Relaxed structures from a DFT study of these cases:
- an O vacancy near the interface of amorphous SiO2 on amorphous InGaZnO4 (model 2)
- an O vacancy with added 2 H near the interface of amorphous SiO2 on amorphous InGaZnO4 (model 2)

They can include metastable forms and reference structures, such as a clean host or a free molecule. Learned potentials proposed many of the starting structures, and made any amorphous part.

A periodic cell (Ga20H2In20O149Si35Zn20, charge +3, net moment 1 μB), relaxed in HSE06:
246
Lattice="11 0 0 0 11 0 0 0 26.7144" pbc="T T T"
O 6.933 1.325 0.042
In 8.258 5.663 0.019
In 10.968 8.933 0.028
O 3.49 9.011 0.187
O 7.261 3.787 0.524
Zn 10.685 3.531 0.696
O 6.601 6.795 0.723
Zn 5.785 0.041 0.829
O 9.59 10.479 0.778
O 6.724 9.381 0.894
Ga 2.501 10.476 1.121
Zn 2.653 7.521 1.273
O 9.774 7.839 1.359
Zn 2.361 2.533 1.734
O 3.921 6.176 1.737
O 4.168 0.058 1.783
O 1.394 9.182 1.851
O 9.007 5.324 2.035
Zn 10.491 0.617 2.107
O 9.747 2.467 2.126
O 1.034 4.058 2.091
O 1.488 0.86 2.212
In 8.451 9.181 2.191
Zn 10.715 6.508 2.322
In 7.937 3.456 2.589
In 5.684 6.612 2.594
O 1.485 6.819 2.961
O 3.486 3.258 3.055
In 2.783 5.187 3.193
O 6.643 2.032 3.34
O 7.428 7.641 3.394
Ga 4.577 10.27 3.449
O 9.048 10.812 3.386
Ga 1.631 8.563 3.643
O 6.773 5.078 3.655
O 3.539 8.77 3.704
O 6.393 10.226 3.713
In 0.031 3.367 3.777
Ga 8.493 6.017 3.77
Zn 4.851 2.373 4.034
Zn 1.916 0.72 4.155
Ga 7.501 0.653 4.202
O 9.191 4.096 4.398
O 4.442 6.251 4.44
O 10.051 6.772 4.368
O 3.844 0.6 4.497
O 0.889 9.979 4.658
O 0.424 1.7 4.919
O 1.58 4.623 5.085
Zn 6.904 8.683 5.053
Zn 10.076 10.978 5.119
Ga 5.772 5.189 5.317
Ga 3.756 7.712 5.448
O 1.837 7.76 5.532
O 8.609 1.305 5.555
O 4.663 3.667 5.608
O 5.066 9.023 5.927
O 8.438 9.537 5.909
In 0.294 6.293 5.962
Ga 2.869 3.684 6.1
O 6.679 6.8 6.125
In 8.96 3.258 6.322
O 6.1 1.001 6.4
O 7.06 4.282 6.431
In 4.293 0.043 6.513
O 2.648 1.86 6.521
Ga 1.153 9.44 6.468
Ga 0.847 1.626 6.983
O 0.022 10.947 7.04
O 9.568 5.425 7.07
O 4.043 6.705 7.088
Zn 7.809 0.449 7.206
Zn 6.078 2.765 7.237
O 10.793 3.075 7.295
Ga 7.771 5.866 7.267
O 2.753 9.79 7.269
O 10.911 8.311 7.406
Ga 9.124 8.857 7.415
Zn 5.578 7.847 7.5
O 2.868 4.118 7.892
O 8.06 2.333 8.11
O 1.119 6.132 8.104
Ga 2.998 5.93 8.338
Zn 10.944 4.589 8.428
O 8.263 7.531 8.382
Zn 3.194 2.27 8.568
O 8.608 10.258 8.582
O 4.271 0.558 8.66
O 1.391 1.501 8.903
O 7.139 5.389 9.005
O 5.393 3.004 9.064
Ga 0.718 7.773 9.142
O 5.501 8.86 9.081
Zn 10.519 10.858 9.053
In 3.493 9.659 9.237
O 2.68 7.619 9.593
Ga 8.648 2.783 9.751
Ga 5.716 4.629 9.84
Ga 8.703 6.229 9.772
O 0.86 9.58 9.785
O 9.521 4.458 9.995
O 4.005 5.449 9.962
In 7.358 9.062 9.998
In 5.343 1.226 10.298
O 9.909 1.477 10.294
O 10.463 6.949 10.255
Ga 0.69 2.112 10.448
O 1.19 3.933 10.661
O 7.486 2.212 11.148
O 3.722 2.569 11.108
Ga 2.989 4.235 11.092
O 7.87 7.169 11.132
O 9.095 9.584 11.213
Zn 10.951 5.255 11.331
Ga 3.501 7.151 11.275
O 3.63 10.679 11.275
O 6.474 10.671 11.26
O 6.091 4.731 11.685
In 1.506 10.03 11.74
In 8.5 0.445 11.835
O 1.136 1.11 11.872
O 5.135 7.852 11.902
O 3.003 5.631 12.31
In 9.591 7.933 12.319
O 2.492 8.278 12.316
Zn 6.336 3.046 12.449
In 6.513 6.506 12.628
In 4.975 9.792 12.615
In 2.961 1.52 12.825
O 10.754 6.287 12.908
O 5.102 2.023 13.399
O 0.254 9.143 13.367
Zn 1.305 7.276 13.463
O 2.462 3.399 13.677
O 8.602 0.135 13.807
H 1.49 3.545 13.768
O 8.098 7.233 13.766
O 2.205 10.807 13.823
H 10.641 4.892 13.951
O 10.881 3.965 14.177
In 3.417 5.152 14.319
O 5.309 6.097 14.422
O 5.386 10.64 14.408
Si 0.997 10.048 14.571
Si 5.3 1.186 14.809
O 2.175 6.61 15.137
Si 9.243 10.559 15.151
O 10.833 10.927 15.239
Si 8.278 7.601 15.347
O 9.123 8.953 15.347
O 3.801 1.538 15.451
O 6.592 1.826 15.574
O 9.283 2.506 15.672
Si 10.692 3.326 15.678
O 4.186 8.164 15.681
O 1.636 9.073 15.686
Si 5.359 7.058 15.782
O 1.159 2.58 15.853
O 6.783 7.753 15.951
O 9.083 6.45 16.11
Si 2.628 7.885 16.092
Si 2.747 2.497 16.233
O 3.542 4.005 16.235
O 8.475 0.176 16.433
Si 8.026 1.712 16.391
O 10.556 4.447 16.823
O 4.989 6.052 16.974
Si 9.473 5.521 17.378
Si 4.481 4.623 17.499
O 2.787 2.018 17.737
O 2.538 7.633 17.661
O 5.739 3.704 17.813
O 7.834 2.246 17.894
O 8.118 4.835 17.911
Si 7.223 3.618 18.482
O 10.152 6.388 18.523
O 0.483 0.889 18.57
O 3.538 4.784 18.76
Si 1.768 1.838 18.963
Si 2.527 7.963 19.25
O 1.222 3.273 19.437
O 9.695 9.829 19.448
O 2.904 9.501 19.539
Si 10.671 0.103 19.745
O 1.083 7.563 19.81
Si 10.767 6.666 19.989
O 3.597 7.054 20.028
O 2.72 1.123 20.052
O 7.159 3.644 20.083
Si 3.738 5.47 20.229
O 9.764 1.196 20.548
Si 2.432 10.631 20.603
O 0.071 5.253 20.723
O 0.836 10.529 20.722
Si 1.18 4.08 20.838
O 5.22 5.25 20.754
O 9.729 7.562 20.831
Si 9.2 9.075 20.834
O 7.608 9.098 21.145
O 2.607 4.788 21.151
Si 6.396 4.334 21.344
O 0.901 2.937 21.945
Si 9.243 0.669 21.994
O 9.718 10.085 22.042
O 3.089 10.498 22.04
O 7.63 0.576 22.14
O 5.7 3.189 22.237
O 7.377 5.269 22.187
Si 7.128 10.027 22.405
O 5.544 9.854 22.463
O 9.905 1.614 23.123
Si 4.274 10.596 23.098
Si 0.365 2.301 23.309
O 8.616 7.33 23.377
O 4.739 1.082 23.486
O 9.594 4.97 23.475
Si 8.174 5.769 23.497
Si 5.195 2.607 23.628
O 7.75 9.691 23.88
O 1.27 1.203 24.108
O 3.866 3.361 24.224
O 0.898 5.986 24.346
O 0.425 3.469 24.409
Si 8.773 8.547 24.422
O 3.752 9.893 24.445
Si 10.727 4.897 24.587
O 6.385 2.792 24.727
O 3.178 7.302 24.844
O 10.235 9.005 24.84
O 7.425 5.491 24.872
Si 2.027 6.336 25.441
O 5.523 8.298 25.447
Si 3.938 8.621 25.399
Si 1.131 1.266 25.726
Si 3.415 3.499 25.758
O 8.108 8.011 25.842
O 2.717 4.932 25.989
O 10.165 4.92 26.129
O 10.695 1.799 26.305
O 2.317 2.346 26.325
Si 6.321 2.82 26.341
O 1.455 10.807 26.335
Zn 8.893 0.952 26.534
Si 6.661 8.145 26.544
O 1.284 7.12 26.645
O 4.727 3.109 26.686

A periodic cell (Ga20H2In20O149Si35Zn20, charge +1, net moment 1 μB), relaxed in HSE06:
246
Lattice="11 0 0 0 11 0 0 0 26.7144" pbc="T T T"
In 8.343 5.659 0.006
In 0.071 8.987 0.061
O 3.549 9.051 0.132
Zn 8.982 1.157 0.229
O 6.955 1.383 0.169
O 7.212 3.876 0.533
Zn 10.677 3.492 0.602
O 6.72 6.832 0.718
Zn 5.888 0.047 0.916
O 6.83 9.391 0.896
O 9.729 10.548 1.043
Ga 2.575 10.529 1.098
Zn 2.711 7.576 1.235
O 9.83 7.803 1.28
Zn 2.29 2.621 1.676
O 3.989 6.239 1.7
O 4.259 0.005 1.802
O 9.501 2.366 1.762
O 1.471 9.2 1.807
O 0.927 4.113 2.003
O 9.04 5.315 2.027
O 1.675 0.876 2.142
In 8.509 9.079 2.215
Zn 10.762 6.464 2.273
Zn 10.675 0.774 2.397
In 7.902 3.423 2.578
In 5.75 6.629 2.572
O 1.522 6.862 2.909
O 3.4 3.359 2.999
In 2.858 5.307 3.212
O 6.541 2.092 3.4
O 7.47 7.635 3.433
O 9.197 10.663 3.354
Ga 4.603 10.263 3.479
O 6.772 5.081 3.633
Ga 1.647 8.606 3.629
O 3.557 8.772 3.702
In 0.095 3.635 3.828
Ga 8.522 5.963 3.783
O 6.431 10.27 3.777
Zn 4.735 2.464 3.976
O 0.184 1.656 4.214
Zn 1.947 0.845 4.26
O 9.15 4.043 4.343
O 10.108 6.689 4.341
O 4.452 6.282 4.417
O 3.9 0.636 4.497
Ga 7.097 0.815 4.595
O 0.96 10.039 4.618
Zn 10.106 0.097 5.12
O 1.543 4.689 5.052
Zn 6.927 8.691 5.107
Ga 5.753 5.175 5.312
Ga 3.731 7.74 5.45
O 8.616 1.319 5.514
O 1.804 7.798 5.515
O 4.569 3.693 5.57
O 5.052 9.049 5.919
O 8.411 9.591 6.007
Ga 2.765 3.667 6.079
In 0.245 6.38 6.091
O 6.649 6.771 6.102
O 6.155 0.998 6.277
O 2.384 1.847 6.264
In 9.021 3.272 6.351
O 7.049 4.255 6.377
In 4.301 0.052 6.506
Ga 1.109 9.515 6.456
O 0.017 0.028 6.901
O 9.543 5.354 6.976
O 3.964 6.744 7.052
Zn 7.93 0.426 7.282
Zn 6.142 2.773 7.291
O 10.881 3.073 7.302
Ga 7.755 5.843 7.287
O 2.709 9.89 7.261
Ga 0.892 1.555 7.383
O 10.901 8.357 7.41
Zn 5.573 7.773 7.488
Ga 9.088 8.853 7.524
O 2.796 4.155 7.831
O 8.014 2.295 8.027
O 1.056 6.141 8.165
Ga 2.951 5.962 8.345
O 8.254 7.429 8.311
O 4.384 0.662 8.552
Zn 10.952 4.549 8.632
Zn 3.373 2.5 8.68
O 8.425 10.147 8.711
O 5.287 3.104 9
O 7.063 5.393 8.987
O 5.467 8.903 8.959
O 1.69 1.593 9.06
Ga 0.642 7.841 9.235
In 3.527 9.726 9.174
O 2.573 7.778 9.566
Ga 8.548 2.727 9.74
O 4.069 5.695 9.84
Ga 8.687 6.174 9.818
O 9.393 4.402 9.864
Ga 5.636 4.697 9.906
O 9.943 1.553 10.021
O 0.574 9.62 9.987
Zn 9.887 10.598 9.986
O 10.29 7.137 10.237
In 7.103 9.019 10.208
In 5.271 1.304 10.371
Ga 0.624 2.103 10.459
O 1.058 3.888 10.763
O 7.283 2.032 10.913
O 3.472 10.702 11.014
Ga 3.594 7.122 11.11
O 7.855 7.196 11.144
O 4.087 2.825 11.342
O 6.111 10.595 11.313
O 8.774 9.786 11.453
Ga 2.725 4.01 11.611
O 6.209 4.791 11.672
O 5.236 7.898 11.65
In 1.546 10.189 11.756
O 0.817 1.142 11.979
O 3.011 5.76 12.244
In 9.639 7.921 12.239
In 7.701 0.518 12.346
O 2.727 8.423 12.319
Zn 0.166 4.543 12.62
In 4.509 9.677 12.572
Zn 5.556 3.298 12.69
In 6.517 6.571 12.671
O 10.862 6.358 12.901
O 2.014 3.72 13.321
Zn 1.501 7.21 13.282
O 0.252 9.081 13.267
O 6.174 1.68 13.465
O 10.318 3.15 13.773
O 8.126 7.385 13.814
In 1.09 1.858 13.909
O 2.062 10.831 13.861
H 4.869 4.002 14.023
O 8.424 0.035 14.118
H 8.433 4.684 14.244
In 3.45 5.065 14.29
O 5.211 6.532 14.323
O 5.251 10.405 14.271
Si 0.919 9.911 14.527
Si 5.479 0.917 14.744
Si 9.35 3.751 14.936
O 4.082 1.68 15.122
O 2.258 6.584 15.072
O 10.838 10.97 15.117
Si 8.181 7.752 15.405
Si 9.265 10.563 15.359
O 8.424 2.638 15.634
O 9.222 8.963 15.583
O 1.627 2.467 15.735
Si 5.283 7.348 15.73
O 1.437 8.95 15.695
O 4.037 8.373 15.817
O 6.674 8.125 15.882
O 6.368 1.067 16.091
O 10.171 4.54 16.111
Si 2.531 7.837 16.087
Si 3.134 2.431 16.186
O 3.749 4.008 16.298
O 8.642 6.568 16.373
Si 7.804 1.534 16.646
O 8.8 0.272 16.725
O 5.021 6.232 16.883
Si 9.501 5.512 17.228
Si 4.711 4.752 17.42
O 6.084 3.967 17.598
O 2.401 7.517 17.647
O 3.168 1.84 17.672
O 7.738 2.129 18.144
O 8.528 4.673 18.191
O 10.537 6.269 18.203
O 0.738 0.784 18.455
Si 7.358 3.639 18.547
Si 2.036 1.743 18.812
O 3.912 4.742 18.796
Si 2.536 7.914 19.205
O 1.462 3.185 19.265
O 9.889 9.755 19.306
O 2.94 9.454 19.448
Si 10.85 0.048 19.605
Si 10.85 6.551 19.773
O 3.669 7.056 19.94
O 1.14 7.506 19.882
O 2.899 1.065 20.005
O 7.053 3.76 20.109
Si 3.842 5.492 20.227
O 9.899 1.123 20.38
O 0.103 5.113 20.495
O 9.696 7.422 20.515
Si 2.548 10.587 20.541
Si 9.302 8.985 20.647
Si 1.274 3.997 20.654
O 0.953 10.53 20.684
O 2.63 4.799 21.029
O 5.204 5.393 21.032
O 7.71 9.051 20.991
Si 6.43 4.446 21.423
Si 9.393 0.588 21.829
O 1.011 2.877 21.797
O 9.819 9.979 21.882
O 7.777 0.53 21.969
O 3.201 10.416 21.977
O 7.476 5.387 22.175
O 5.84 3.248 22.316
O 5.668 9.861 22.341
Si 7.256 9.997 22.253
O 10.054 1.53 22.956
Si 4.401 10.577 23.012
Si 0.484 2.261 23.18
O 4.832 1.08 23.384
O 9.684 4.956 23.391
O 8.868 7.361 23.38
Si 8.316 5.829 23.47
Si 5.271 2.595 23.639
O 7.843 9.674 23.742
O 1.383 1.194 24.033
O 3.924 3.332 24.211
O 0.514 3.453 24.262
O 0.972 5.985 24.303
Si 8.885 8.619 24.394
O 3.901 9.888 24.375
Si 10.816 4.87 24.503
O 6.419 2.749 24.783
O 7.554 5.559 24.841
O 3.245 7.321 24.81
O 10.292 9.174 24.896
Si 2.089 6.354 25.404
O 5.596 8.288 25.448
Si 4.019 8.636 25.363
Si 1.188 1.251 25.65
Si 3.447 3.5 25.733
O 8.179 8.084 25.787
O 2.776 4.948 25.95
O 10.229 4.893 26.037
O 10.764 1.787 26.203
O 2.341 2.362 26.268
O 1.531 10.802 26.277
Si 6.326 2.834 26.392
Si 6.755 8.172 26.524
O 1.347 7.141 26.603
O 4.728 3.121 26.699
